Relaxed structures: Sc2AlP3

In Sc2AlP3 at 5 GPa, every Al atom was replaced by In or Tl. Each began in the structure of Sc2AlP3, and the atoms and the lattice relaxed at 5 GPa within its symmetry.

Sc2InP3 (P-6m2), at 5 GPa, relaxed in r2SCAN (VASP):
{"group": "P-6m2", "cell": {"a": 3.722, "c": 9.505}, "sites": [["In", "1f", "2/3", "1/3", 0.5], ["P", "1a", 0, 0, 0], ["P", "2h", "1/3", "2/3", 0.3252], ["Sc", "2i", "2/3", "1/3", 0.1668]]}

Sc2InP3 (P-6m2), at 5 GPa, relaxed in PBEsol (VASP):
{"group": "P-6m2", "cell": {"a": 3.684, "c": 9.394}, "sites": [["In", "1f", "2/3", "1/3", 0.5], ["P", "1a", 0, 0, 0], ["P", "2h", "1/3", "2/3", 0.3244], ["Sc", "2i", "2/3", "1/3", 0.1672]]}

Sc2TlP3 (P-6m2), at 5 GPa, relaxed in r2SCAN (VASP):
{"group": "P-6m2", "cell": {"a": 3.758, "c": 9.585}, "sites": [["P", "1a", 0, 0, 0], ["P", "2h", "1/3", "2/3", 0.3167], ["Sc", "2i", "2/3", "1/3", 0.1658], ["Tl", "1f", "2/3", "1/3", 0.5]]}

Sc2TlP3 (P-6m2), at 5 GPa, relaxed in PBEsol (VASP):
{"group": "P-6m2", "cell": {"a": 3.719, "c": 9.458}, "sites": [["P", "1a", 0, 0, 0], ["P", "2h", "1/3", "2/3", 0.3164], ["Sc", "2i", "2/3", "1/3", 0.1662], ["Tl", "1f", "2/3", "1/3", 0.5]]}
